Relaxed surfaces of SiMnFeCo (F-43m)

Miller indices refer to the conventional cell with roughly a = 5.6 Å. A slab's termination, or an adsorbate's site, needn't be the most stable one. Unless it was free, the lattice is the bulk crystal's, which may come from another functional.

A (110) slab (6 Co, 6 Fe, 6 Mn and 6 Si atoms, net moment 21.8 μB), relaxed in r2SCAN:
24
Lattice="3.9335 0 0 0 5.5629 0 0 0 24.1138" pbc="T T F"
Mn 0 2.808 7.031
Co 1.967 4.256 7.094
Fe 1.967 1.379 7.158
Si 0 5.532 7.184
Co 0 1.392 9.093
Si 1.967 2.804 9.104
Fe 0 4.151 9.111
Mn 1.967 5.538 9.108
Fe 1.967 1.386 11.07
Mn 0 2.767 11.077
Co 1.967 4.157 11.082
Si 0 5.552 11.058
Co 0 1.375 13.032
Fe 0 4.167 13.044
Mn 1.967 5.549 13.037
Si 1.967 2.77 13.056
Si 0 0.022 15.01
Fe 1.967 1.369 15.003
Mn 0 2.757 15.006
Co 1.967 4.173 15.021
Si 1.967 2.751 16.93
Co 0 1.474 17.019
Fe 0 4.16 16.956
Mn 1.967 0.026 17.083

A (331) slab (9 Co, 9 Fe, 9 Mn and 9 Si atoms, net moment 38.4 μB), relaxed in r2SCAN with the first 14 atoms held:
36
Lattice="3.9335 0 0 1.9668 8.5729 0 0 0 25.4468" pbc="T T F"
Mn 3.934 3.61 10.65
Fe 1.967 2.256 10.969
Si 3.934 0.902 11.288
Co 3.934 8.122 11.607
Mn 1.967 6.768 11.926
Fe 3.934 5.414 12.245
Si 1.967 4.061 12.564
Co 3.934 2.707 12.883
Mn 1.967 1.354 13.202
Fe 0 0 13.521
Si 3.934 7.219 13.84
Co 1.967 5.866 14.159
Mn 3.934 4.512 14.478
Fe 1.967 3.158 14.797
Fe 1.967 1.354 7.156
Si 1.967 8.5 7.528
Co 3.934 7.301 7.732
Mn 1.967 5.881 7.96
Fe 3.934 4.545 8.387
Si 1.967 3.188 8.836
Co 3.934 1.856 8.88
Mn 1.967 0.456 9.378
Fe 1.967 7.657 9.703
Si 3.934 6.348 10.005
Co 1.967 4.985 10.317
Si 3.934 1.806 15.07
Co 1.967 0.5 15.477
Mn 1.967 7.659 15.755
Fe 3.934 6.297 16.053
Si 1.967 4.945 16.41
Co 3.934 3.569 16.626
Mn 1.967 2.386 17.306
Fe 3.934 0.911 17.356
Si 3.934 8.068 17.618
Co 1.967 6.826 17.96
Mn 3.934 5.235 18.299

A (111) slab (4 Co, 4 Fe, 4 Mn and 4 Si atoms, net moment 18.7 μB), relaxed in r2SCAN with the first 6 atoms held:
16
Lattice="3.9335 0 0 -1.9668 3.4065 0 0 0 26.3239" pbc="T T F"
Si 0 2.271 11.155
Co 1.967 1.136 11.958
Mn 0 0 12.761
Fe 0 2.271 13.563
Si 1.967 1.136 14.366
Co 0 0 15.169
Fe 1.967 1.136 7.14
Si 0 0 8.051
Co 0 2.271 8.512
Mn 1.967 1.136 9.531
Fe 0 0 10.362
Mn 0 2.271 15.934
Fe 1.967 1.136 16.752
Si 0 0 17.731
Co 0 2.271 18.283
Mn 1.967 1.136 19.325

A (100) slab (4 Co, 4 Fe, 4 Mn and 4 Si atoms, net moment 21.9 μB), relaxed in r2SCAN with the first 8 atoms held:
16
Lattice="3.9335 0 0 0 3.9335 0 0 0 24.015" pbc="T T F"
Mn 0 0 9.921
Si 1.967 1.967 9.921
Fe 1.967 0 11.312
Co 0 1.967 11.312
Si 0 0 12.703
Mn 1.967 1.967 12.703
Co 1.967 0 14.094
Fe 0 1.967 14.094
Mn 1.967 1.967 6.989
Si 0 0 7.324
Co 1.967 0 8.501
Fe 0 1.967 8.496
Mn 0 0 15.52
Si 1.967 1.967 15.463
Co 0 1.967 16.86
Fe 1.967 0 17.182
